Relaxed structures from a DFT study of Cl on S's site in free-standing monolayer MoS2 (2H) under 2% biaxial compression

They can include metastable forms and reference structures, such as a clean host or a free molecule. Learned potentials proposed many of the starting structures, and made any amorphous part.

A slab (ClMo36S71, charge -1, net moment 2 μB), relaxed in HSE06:
108
Lattice="18.5239 0 0 -9.262 16.0422 0 0 0 19" pbc="T T F"
S 3.102 1.765 7.692
S 6.181 1.774 7.702
S 9.261 1.778 7.706
S 12.341 1.774 7.702
S 15.421 1.765 7.692
S -1.553 4.471 7.678
S 1.551 4.471 7.678
S 4.632 4.456 7.701
S 7.719 4.456 7.704
S 10.803 4.456 7.704
S 13.89 4.456 7.701
S -3.09 7.139 7.703
S -0.001 7.134 7.705
S 3.088 7.14 7.703
S 6.175 7.136 7.708
S 9.261 7.135 7.712
S 12.347 7.136 7.708
S -4.635 9.812 7.717
S -1.546 9.811 7.712
S 1.544 9.811 7.712
S 4.633 9.812 7.718
S 7.719 9.813 7.724
S 10.803 9.813 7.724
S -6.184 12.488 7.735
S -3.093 12.481 7.721
S -0.001 12.48 7.716
S 3.091 12.481 7.721
S 6.182 12.488 7.735
S 9.261 12.488 7.743
S -4.644 15.149 7.728
S -1.547 15.148 7.713
S 1.545 15.148 7.713
S 4.643 15.149 7.728
S -0.001 1.762 7.761
S -7.754 15.167 7.776
S 7.752 15.167 7.776
Mo 1.575 2.696 9.223
Mo 16.948 2.696 9.224
Mo 3.084 0 9.307
Mo 6.176 0 9.282
Mo 9.261 -0.001 9.279
Mo 12.347 0 9.282
Mo 15.438 0 9.307
Mo 4.64 2.669 9.264
Mo 7.719 2.672 9.273
Mo 10.803 2.672 9.273
Mo 13.882 2.669 9.265
Mo -0.001 5.344 9.266
Mo 6.175 5.348 9.27
Mo 9.261 5.347 9.273
Mo 12.347 5.348 9.27
Mo -3.087 5.354 9.264
Mo 3.085 5.354 9.264
Mo -4.631 8.023 9.278
Mo -1.545 8.025 9.274
Mo 1.543 8.025 9.274
Mo 4.629 8.023 9.278
Mo 7.717 8.022 9.282
Mo 10.805 8.022 9.282
Mo -6.174 10.696 9.293
Mo -3.087 10.697 9.285
Mo -0.001 10.697 9.282
Mo 3.085 10.697 9.286
Mo 6.173 10.696 9.293
Mo 9.261 10.696 9.299
Mo -4.629 13.37 9.297
Mo -1.544 13.369 9.285
Mo 1.542 13.369 9.285
Mo 4.627 13.37 9.297
Mo 7.719 13.365 9.319
Mo 10.803 13.365 9.319
Mo -0.001 0.009 9.388
S 3.082 1.806 10.84
S 6.174 1.787 10.844
S 9.261 1.784 10.843
S 12.348 1.787 10.844
S 15.44 1.806 10.84
S -1.538 4.447 10.833
S 1.536 4.447 10.832
S 4.627 4.455 10.83
S 7.716 4.456 10.84
S 10.806 4.456 10.84
S 13.895 4.455 10.83
S -3.084 7.125 10.842
S -0.001 7.123 10.836
S 3.083 7.125 10.842
S 6.171 7.125 10.845
S 9.261 7.125 10.846
S 12.351 7.125 10.845
S -1.542 9.8 10.85
S 1.54 9.8 10.85
S -4.627 9.798 10.853
S 4.625 9.798 10.853
S 7.714 9.796 10.859
S 10.808 9.796 10.859
S -6.164 12.47 10.87
S -3.082 12.476 10.859
S -0.001 12.477 10.853
S 3.08 12.476 10.859
S 6.163 12.47 10.871
S 9.261 12.466 10.884
S -7.69 15.132 10.897
S 7.688 15.132 10.897
S -4.623 15.156 10.863
S -1.542 15.154 10.85
S 1.54 15.154 10.85
S 4.621 15.156 10.864
Cl -0.002 1.603 11.322

A slab (ClMo36S71, charge -2, net moment 1 μB), relaxed in HSE06:
108
Lattice="18.5239 0 0 -9.262 16.0422 0 0 0 19" pbc="T T F"
S 15.423 1.788 7.445
S 7.717 15.136 7.445
S 0.021 1.794 7.468
S 6.151 1.786 7.549
S 9.249 1.782 7.531
S 12.338 1.781 7.501
S -1.534 4.483 7.474
S 7.709 4.453 7.546
S 10.798 4.455 7.522
S 13.89 4.461 7.5
S -3.082 7.141 7.509
S 0.014 7.114 7.534
S 3.079 7.107 7.55
S 6.167 7.123 7.546
S 9.256 7.126 7.532
S 12.349 7.132 7.517
S -4.627 9.806 7.519
S -1.539 9.803 7.523
S 1.543 9.794 7.533
S 4.624 9.792 7.531
S 7.713 9.797 7.522
S 10.808 9.802 7.518
S -6.163 12.476 7.509
S -3.086 12.482 7.523
S -0.003 12.475 7.525
S 3.08 12.469 7.516
S 6.168 12.468 7.501
S 9.265 12.472 7.5
S -7.691 15.146 7.475
S 1.533 15.148 7.516
S 4.624 15.146 7.49
S -4.637 15.17 7.534
S -1.552 15.155 7.533
S 3.003 1.835 7.631
S 1.547 4.356 7.63
S 4.625 4.453 7.564
Mo 0.008 0.007 8.972
Mo 15.45 0.007 9.03
Mo -1.534 2.677 8.97
Mo 12.351 -0.001 9.069
Mo 4.641 2.689 9.14
Mo 7.714 2.667 9.111
Mo 10.809 2.669 9.086
Mo 13.898 2.669 9.051
Mo -3.085 5.349 9.06
Mo -0.01 5.338 9.107
Mo 3.106 5.348 9.14
Mo 6.175 5.348 9.121
Mo 9.264 5.345 9.101
Mo 12.352 5.345 9.079
Mo -4.627 8.021 9.084
Mo -1.541 8.019 9.089
Mo 1.54 8.018 9.11
Mo 4.623 8.02 9.111
Mo 7.717 8.024 9.101
Mo 10.808 8.022 9.089
Mo -6.172 10.698 9.084
Mo -3.086 10.696 9.089
Mo 0 10.695 9.095
Mo 3.085 10.696 9.095
Mo 6.172 10.699 9.086
Mo 9.262 10.698 9.079
Mo -7.716 13.37 9.061
Mo -4.631 13.372 9.089
Mo -1.544 13.368 9.095
Mo 1.543 13.368 9.087
Mo 4.631 13.371 9.069
Mo 7.717 13.376 9.051
Mo -6.187 16.039 9.108
Mo -3.092 16.04 9.11
Mo 0 16.04 9.095
Mo 1.387 2.583 9.255
S 12.376 1.779 10.638
S 15.502 1.783 10.595
S -1.548 4.399 10.626
S 13.908 4.442 10.628
S -3.084 7.113 10.648
S -6.187 12.488 10.648
S 6.185 12.502 10.639
S 9.257 12.497 10.629
S -7.77 15.175 10.627
S 4.658 15.167 10.619
S 7.752 15.207 10.596
S 3.092 1.763 10.708
S 6.18 1.772 10.693
S 9.274 1.778 10.665
S 1.529 4.469 10.708
S 4.639 4.46 10.706
S 7.729 4.454 10.679
S 10.82 4.451 10.656
S -0.011 7.121 10.67
S 3.081 7.139 10.693
S 6.178 7.14 10.679
S 9.268 7.133 10.663
S 12.356 7.125 10.651
S -4.631 9.803 10.653
S -1.546 9.8 10.658
S 1.541 9.809 10.668
S 4.633 9.815 10.665
S 7.721 9.818 10.656
S 10.805 9.811 10.651
S -3.091 12.477 10.658
S 0.003 12.479 10.661
S 3.096 12.488 10.652
S -4.644 15.145 10.671
S -1.54 15.146 10.668
S 1.558 15.153 10.652
Cl 0.274 1.938 11.555

A slab (ClMo36S71, charge -2, net moment 1 μB), relaxed in HSE06:
108
Lattice="18.5239 0 0 -9.262 16.0422 0 0 0 19" pbc="T T F"
S 0 1.782 7.569
S 3.114 1.763 7.561
S 6.189 1.774 7.61
S 9.277 1.78 7.637
S 1.54 4.488 7.561
S 4.639 4.461 7.599
S 7.729 4.456 7.626
S -0.016 7.118 7.632
S 3.087 7.146 7.611
S 6.18 7.139 7.626
S 9.269 7.134 7.647
S -1.548 9.8 7.646
S 1.541 9.809 7.632
S 4.636 9.817 7.638
S -3.093 12.475 7.645
S 0.002 12.478 7.64
S 3.096 12.487 7.647
S -4.649 15.143 7.631
S -1.54 15.146 7.632
S 1.557 15.153 7.647
S 12.371 1.781 7.657
S 15.495 1.81 7.725
S -1.563 4.364 7.707
S 10.815 4.455 7.65
S 13.895 4.455 7.67
S -3.086 7.116 7.653
S 12.354 7.131 7.658
S -4.632 9.803 7.655
S 7.722 9.812 7.651
S 10.808 9.808 7.659
S -6.186 12.486 7.653
S 6.185 12.497 7.657
S 9.262 12.48 7.67
S -7.807 15.181 7.708
S 4.66 15.168 7.668
S 7.773 15.19 7.728
Mo 1.555 2.678 9.054
Mo 3.077 0.015 9.191
Mo 6.17 -0.001 9.19
Mo 12.356 -0.001 9.228
Mo 4.634 2.672 9.157
Mo 7.718 2.67 9.192
Mo 10.811 2.669 9.217
Mo 13.879 2.69 9.244
Mo 0.007 5.33 9.191
Mo 6.174 5.347 9.182
Mo 9.26 5.346 9.208
Mo 3.087 5.35 9.157
Mo 12.347 5.35 9.228
Mo 15.418 5.353 9.238
Mo -4.623 8.021 9.225
Mo -1.541 8.016 9.214
Mo 1.541 8.017 9.19
Mo 4.628 8.022 9.192
Mo 7.716 8.021 9.208
Mo 10.808 8.023 9.222
Mo -6.17 10.702 9.226
Mo -3.085 10.696 9.217
Mo 0 10.695 9.206
Mo 3.086 10.695 9.205
Mo 6.173 10.702 9.217
Mo 9.263 10.692 9.228
Mo 7.725 13.348 9.245
Mo -4.634 13.373 9.214
Mo -1.543 13.368 9.206
Mo 1.544 13.368 9.211
Mo 4.634 13.374 9.228
Mo 10.801 13.35 9.239
Mo 0 16.041 9.205
Mo 15.442 0.004 9.265
Mo -0.022 0.17 9.306
Mo -1.412 2.568 9.303
S 3.039 1.812 10.717
S 6.155 1.786 10.749
S 1.545 4.398 10.716
S 4.618 4.448 10.729
S 3.081 7.11 10.749
S 9.252 1.781 10.771
S 12.342 1.778 10.803
S 15.421 1.786 10.835
S -1.523 4.44 10.793
S 7.704 4.452 10.761
S 10.796 4.454 10.786
S 13.886 4.465 10.807
S -3.076 7.135 10.801
S 0.011 7.107 10.763
S 6.164 7.12 10.761
S 9.255 7.126 10.779
S 12.35 7.134 10.794
S -4.625 9.807 10.79
S -1.537 9.801 10.78
S 1.543 9.792 10.768
S 4.625 9.795 10.772
S 7.712 9.796 10.786
S 10.809 9.802 10.794
S -6.164 12.484 10.801
S -3.085 12.484 10.78
S -0.002 12.476 10.776
S 3.082 12.472 10.781
S 6.167 12.474 10.804
S 9.266 12.467 10.808
S 1.537 15.149 10.781
S 4.627 15.149 10.811
S 7.714 15.137 10.834
S -7.719 15.177 10.795
S -4.644 15.172 10.763
S -1.553 15.156 10.767
Cl -0.184 1.673 11.439

A slab (ClMo36S71, charge +1), relaxed in rev-vdW-DF2:
108
Lattice="18.6397 0 0 -9.3199 16.1425 0 0 0 19" pbc="T T F"
S 0 1.794 7.922
S 3.096 1.808 7.884
S 6.208 1.797 7.866
S 9.319 1.795 7.857
S 12.431 1.797 7.862
S 15.544 1.808 7.881
S -1.56 4.468 7.88
S 1.56 4.468 7.882
S 4.659 4.483 7.869
S 7.766 4.485 7.858
S 10.873 4.485 7.857
S 13.98 4.484 7.867
S -3.108 7.17 7.863
S 0 7.162 7.868
S 3.108 7.169 7.864
S 6.214 7.173 7.858
S 9.32 7.174 7.856
S 12.425 7.174 7.857
S -4.662 9.864 7.858
S -1.554 9.861 7.858
S 1.554 9.86 7.858
S 4.662 9.864 7.858
S 7.769 9.864 7.858
S 10.872 9.865 7.859
S -6.219 12.557 7.866
S -3.112 12.558 7.86
S -0.001 12.556 7.857
S 3.112 12.557 7.858
S 6.22 12.557 7.864
S 9.32 12.556 7.87
S -7.783 15.249 7.885
S -1.558 15.249 7.86
S 1.557 15.249 7.858
S 7.786 15.248 7.882
S -4.672 15.252 7.871
S 4.672 15.252 7.868
Mo 9.32 0.002 9.447
Mo 7.768 2.693 9.45
Mo 10.872 2.692 9.448
Mo 9.32 5.382 9.447
Mo 4.663 8.071 9.45
Mo 7.768 8.071 9.448
Mo 10.872 8.071 9.447
Mo 13.977 8.071 9.449
Mo -3.108 10.761 9.448
Mo 0 10.76 9.446
Mo 3.108 10.761 9.447
Mo 6.215 10.759 9.449
Mo -1.555 13.453 9.447
Mo 1.555 13.453 9.445
Mo 3.097 0.007 9.469
Mo 6.211 0.003 9.454
Mo 12.43 0.003 9.451
Mo 15.544 0.006 9.465
Mo 1.568 2.7 9.487
Mo 4.664 2.694 9.467
Mo 13.975 2.694 9.463
Mo 17.071 2.7 9.485
Mo -0.001 5.37 9.465
Mo 3.112 5.383 9.465
Mo 6.216 5.383 9.453
Mo 12.423 5.383 9.451
Mo 15.528 5.384 9.463
Mo -1.555 8.068 9.452
Mo 1.555 8.068 9.452
Mo 9.32 10.758 9.453
Mo 12.425 10.76 9.451
Mo 7.768 13.447 9.466
Mo 10.873 13.447 9.467
Mo -4.664 13.453 9.455
Mo 4.664 13.453 9.452
Mo 9.32 16.127 9.487
S 6.225 1.794 11.047
S 9.321 1.794 11.038
S 12.416 1.793 11.044
S 7.771 4.486 11.04
S 10.869 4.485 11.039
S 13.967 4.491 11.05
S -3.113 7.184 11.044
S 0 7.176 11.045
S 3.112 7.185 11.045
S 6.217 7.177 11.04
S 9.32 7.174 11.038
S 12.423 7.177 11.039
S -4.66 9.864 11.039
S -1.553 9.866 11.037
S 1.554 9.866 11.037
S 4.66 9.865 11.038
S 7.766 9.86 11.041
S 10.874 9.86 11.041
S -6.208 12.545 11.047
S 6.208 12.546 11.045
S -3.105 12.554 11.039
S 0.001 12.555 11.035
S 3.106 12.555 11.037
S -4.659 15.245 11.048
S -1.552 15.245 11.038
S 1.553 15.245 11.037
S 4.66 15.245 11.044
Cl -0.001 1.795 11.144
S 3.128 1.797 11.063
S 15.51 1.795 11.06
S -1.567 4.503 11.06
S 1.564 4.503 11.062
S 4.673 4.492 11.053
S 9.319 12.541 11.053
S -7.756 15.227 11.063
S 7.757 15.227 11.062

A slab (ClMo36S71, net moment 1 μB), relaxed in rev-vdW-DF2:
108
Lattice="18.6397 0 0 -9.3199 16.1425 0 0 0 19" pbc="T T F"
S 3.116 1.798 7.784
S 6.22 1.792 7.794
S 9.325 1.793 7.802
S 12.434 1.795 7.816
S 15.549 1.802 7.84
S -1.561 4.456 7.837
S 1.561 4.489 7.784
S 4.665 4.487 7.792
S 7.772 4.486 7.796
S 10.879 4.484 7.808
S 13.985 4.479 7.823
S -3.105 7.163 7.818
S -0.005 7.162 7.811
S 3.109 7.181 7.794
S 6.218 7.179 7.796
S 9.323 7.177 7.804
S 12.429 7.173 7.812
S -4.661 9.864 7.813
S -1.556 9.862 7.808
S 1.552 9.864 7.803
S 4.662 9.869 7.803
S 7.769 9.87 7.808
S 10.873 9.868 7.812
S -6.222 12.562 7.818
S -3.11 12.554 7.808
S -0.001 12.555 7.805
S 3.11 12.559 7.808
S 6.218 12.561 7.816
S 9.318 12.563 7.824
S -4.673 15.247 7.811
S -1.554 15.245 7.803
S 1.559 15.247 7.808
S -7.795 15.253 7.837
S 4.671 15.252 7.823
S 7.782 15.256 7.841
S -0.013 1.786 7.863
Mo 1.584 2.706 9.348
Mo 3.096 0.015 9.4
Mo 6.212 0.003 9.39
Mo 9.319 0 9.393
Mo 12.427 0.001 9.405
Mo 15.537 0.002 9.427
Mo 4.668 2.691 9.381
Mo 7.768 2.692 9.387
Mo 10.872 2.691 9.398
Mo 13.976 2.689 9.418
Mo 0.007 5.364 9.4
Mo 3.111 5.388 9.381
Mo 6.218 5.383 9.383
Mo 9.321 5.381 9.392
Mo 12.426 5.38 9.404
Mo 15.531 5.377 9.418
Mo -4.66 8.07 9.402
Mo -1.552 8.07 9.401
Mo 1.555 8.068 9.39
Mo 4.662 8.071 9.387
Mo 7.767 8.072 9.392
Mo 10.873 8.071 9.398
Mo -6.214 10.763 9.403
Mo -3.106 10.762 9.4
Mo -0.001 10.76 9.395
Mo 3.106 10.761 9.393
Mo 6.213 10.761 9.398
Mo 9.319 10.761 9.404
Mo 7.763 13.45 9.419
Mo -4.66 13.454 9.401
Mo -1.555 13.452 9.394
Mo 1.553 13.452 9.396
Mo 4.661 13.452 9.405
Mo 10.868 13.453 9.419
Mo 17.073 2.682 9.455
Mo 9.306 16.136 9.455
S 3.107 1.812 10.979
S 6.214 1.797 10.978
S 9.314 1.794 10.982
S 12.412 1.791 10.997
S 15.504 1.79 11.025
S -1.553 4.503 11.01
S 1.57 4.474 10.978
S 4.665 4.487 10.968
S 7.765 4.486 10.978
S 10.867 4.484 10.987
S 13.97 4.488 11.005
S -3.106 7.181 10.995
S 0.008 7.167 10.983
S 3.11 7.173 10.978
S 6.214 7.172 10.978
S 9.317 7.173 10.984
S 12.424 7.176 10.991
S -4.659 9.866 10.99
S -1.55 9.866 10.99
S 1.554 9.86 10.981
S 4.657 9.86 10.982
S 7.763 9.859 10.987
S 10.873 9.862 10.991
S 6.204 12.544 10.998
S 9.318 12.545 11.005
S -6.207 12.553 10.995
S -3.104 12.557 10.99
S -0.002 12.554 10.984
S 3.102 12.551 10.987
S -7.75 15.237 11.011
S -1.557 15.248 10.981
S 1.547 15.244 10.987
S 4.651 15.241 11.002
S 7.749 15.223 11.025
S -4.662 15.256 10.983
Cl -0.098 1.738 11.216

A slab (ClMo36S71, charge -1, net moment 2 μB), relaxed in rev-vdW-DF2:
108
Lattice="18.6397 0 0 -9.3199 16.1425 0 0 0 19" pbc="T T F"
S 9.317 1.794 7.744
S 12.43 1.794 7.739
S 15.544 1.812 7.741
S -1.557 4.478 7.739
S 7.76 4.482 7.748
S 10.871 4.485 7.738
S 13.982 4.486 7.741
S -3.105 7.175 7.738
S 6.208 7.17 7.748
S 9.318 7.173 7.739
S 12.425 7.174 7.736
S -4.659 9.865 7.738
S -1.551 9.862 7.741
S 1.555 9.863 7.743
S 4.658 9.862 7.744
S 7.766 9.863 7.738
S 10.872 9.864 7.736
S -6.212 12.556 7.737
S -3.107 12.559 7.741
S 0.002 12.556 7.74
S 3.108 12.555 7.739
S 6.215 12.558 7.738
S 9.322 12.556 7.74
S -7.774 15.246 7.738
S -1.555 15.248 7.743
S 1.554 15.247 7.74
S 7.788 15.246 7.74
S 4.676 15.255 7.745
S 0.015 1.802 7.772
S 3.076 1.808 7.78
S 6.198 1.795 7.755
S 1.551 4.451 7.78
S 4.649 4.478 7.762
S 0.004 7.159 7.753
S 3.1 7.161 7.755
S -4.671 15.257 7.753
Mo 3.089 -0.002 9.349
Mo 12.429 -0.001 9.33
Mo 15.557 0.014 9.33
Mo -1.547 2.706 9.321
Mo 7.765 2.688 9.337
Mo 10.876 2.692 9.33
Mo 13.978 2.695 9.33
Mo -3.108 5.387 9.331
Mo -0.01 5.367 9.35
Mo 6.211 5.379 9.341
Mo 9.319 5.381 9.331
Mo 12.424 5.383 9.328
Mo -4.661 8.071 9.327
Mo -1.554 8.069 9.332
Mo 1.551 8.074 9.34
Mo 4.657 8.071 9.336
Mo 7.766 8.071 9.331
Mo 10.873 8.071 9.327
Mo -6.214 10.761 9.327
Mo -3.105 10.762 9.328
Mo 0.002 10.763 9.331
Mo 3.106 10.764 9.332
Mo 6.215 10.763 9.329
Mo 9.32 10.758 9.327
Mo -7.761 13.448 9.33
Mo 7.769 13.448 9.329
Mo -4.662 13.452 9.332
Mo -1.552 13.453 9.331
Mo 1.556 13.453 9.33
Mo 4.661 13.455 9.329
Mo -9.303 16.14 9.32
Mo -3.105 16.139 9.34
Mo 0.001 16.141 9.332
Mo 1.537 2.681 9.407
Mo 4.655 2.691 9.358
Mo 3.105 5.376 9.358
S 6.221 1.788 10.933
S 9.325 1.793 10.921
S 12.43 1.792 10.921
S 15.539 1.803 10.924
S -1.565 4.484 10.94
S 4.665 4.487 10.944
S 7.77 4.483 10.925
S 10.875 4.486 10.921
S 13.977 4.488 10.918
S -3.109 7.178 10.924
S -0.006 7.173 10.928
S 3.105 7.184 10.933
S 6.214 7.178 10.924
S 9.322 7.176 10.919
S 12.424 7.175 10.919
S -4.66 9.865 10.916
S -1.554 9.865 10.918
S 1.552 9.872 10.927
S 4.661 9.87 10.921
S 7.769 9.865 10.92
S 10.872 9.863 10.918
S -6.212 12.552 10.923
S -3.107 12.555 10.918
S 0.003 12.557 10.92
S 3.108 12.559 10.922
S 6.214 12.559 10.92
S 9.322 12.551 10.917
S -7.772 15.235 10.94
S -4.664 15.242 10.928
S -1.548 15.241 10.927
S 1.557 15.245 10.922
S 7.778 15.246 10.923
S 4.676 15.255 10.913
S 3.123 1.781 10.961
S 1.551 4.505 10.96
Cl 0.087 1.844 11.264

A slab (ClMo36S71, charge -2, net moment 1 μB), relaxed in rev-vdW-DF2:
108
Lattice="18.6397 0 0 -9.3199 16.1425 0 0 0 19" pbc="T T F"
S -0.013 1.786 7.588
S 3.122 1.789 7.574
S 6.224 1.79 7.616
S 9.332 1.794 7.643
S 1.557 4.498 7.575
S 4.67 4.49 7.605
S 7.776 4.485 7.631
S -0.011 7.16 7.636
S 3.109 7.185 7.616
S 6.219 7.182 7.631
S 9.328 7.179 7.647
S -1.558 9.862 7.643
S 1.551 9.87 7.635
S 4.666 9.876 7.643
S -3.112 12.552 7.643
S 0.003 12.557 7.639
S 3.113 12.563 7.649
S -4.677 15.243 7.635
S -1.55 15.241 7.635
S 1.564 15.247 7.649
S 12.445 1.789 7.656
S 15.583 1.813 7.72
S -1.566 4.404 7.696
S 10.882 4.484 7.652
S 13.986 4.479 7.67
S -3.102 7.158 7.652
S 12.431 7.173 7.657
S -4.661 9.865 7.652
S 7.771 9.873 7.653
S 10.874 9.87 7.658
S -6.225 12.568 7.653
S 6.219 12.574 7.657
S 9.318 12.565 7.671
S -7.842 15.275 7.697
S 4.687 15.261 7.667
S 7.81 15.281 7.722
Mo 1.551 2.685 9.097
Mo 3.094 0.025 9.214
Mo 6.21 0.002 9.215
Mo 9.319 -0.002 9.229
Mo 4.661 2.692 9.189
Mo 7.764 2.689 9.219
Mo 10.88 2.686 9.24
Mo 0.014 5.356 9.214
Mo 3.109 5.381 9.189
Mo 6.215 5.382 9.211
Mo 9.319 5.382 9.233
Mo 12.427 5.381 9.249
Mo -4.652 8.071 9.244
Mo -1.55 8.069 9.235
Mo 1.553 8.067 9.215
Mo 4.658 8.069 9.219
Mo 7.767 8.07 9.233
Mo 10.877 8.074 9.244
Mo -6.21 10.769 9.245
Mo -3.104 10.763 9.237
Mo -0.002 10.762 9.228
Mo 3.105 10.762 9.23
Mo 6.213 10.77 9.241
Mo 9.321 10.763 9.25
Mo -1.553 13.449 9.228
Mo -4.66 13.456 9.235
Mo 1.553 13.451 9.234
Mo 15.536 0.003 9.287
Mo -0.018 0.14 9.324
Mo -1.446 2.604 9.321
Mo 13.967 2.697 9.265
Mo 15.524 5.382 9.259
Mo 7.766 13.437 9.266
Mo 10.869 13.445 9.26
Mo 4.66 13.459 9.251
Mo 3.113 16.139 9.251
S 3.058 1.822 10.774
S 6.193 1.797 10.8
S 9.311 1.793 10.816
S 12.418 1.787 10.848
S 1.554 4.425 10.772
S -1.531 4.475 10.841
S 4.651 4.479 10.784
S 7.755 4.482 10.811
S 10.866 4.484 10.831
S 13.977 4.489 10.848
S -3.095 7.18 10.84
S 0.012 7.15 10.805
S 3.1 7.155 10.801
S 6.205 7.166 10.811
S 9.317 7.173 10.826
S 12.428 7.177 10.836
S -4.654 9.868 10.831
S -1.548 9.863 10.826
S 1.551 9.855 10.813
S 4.655 9.857 10.816
S 7.763 9.859 10.831
S 10.876 9.865 10.836
S 3.098 12.549 10.827
S -6.202 12.563 10.841
S -3.105 12.56 10.826
S -0.003 12.554 10.821
S 6.203 12.552 10.849
S 9.323 12.551 10.849
S -1.563 15.248 10.812
S 1.544 15.242 10.827
S -7.761 15.27 10.842
S -4.674 15.268 10.805
S 15.513 1.794 10.876
S 4.655 15.243 10.859
S 7.758 15.229 10.876
Cl -0.198 1.678 11.426
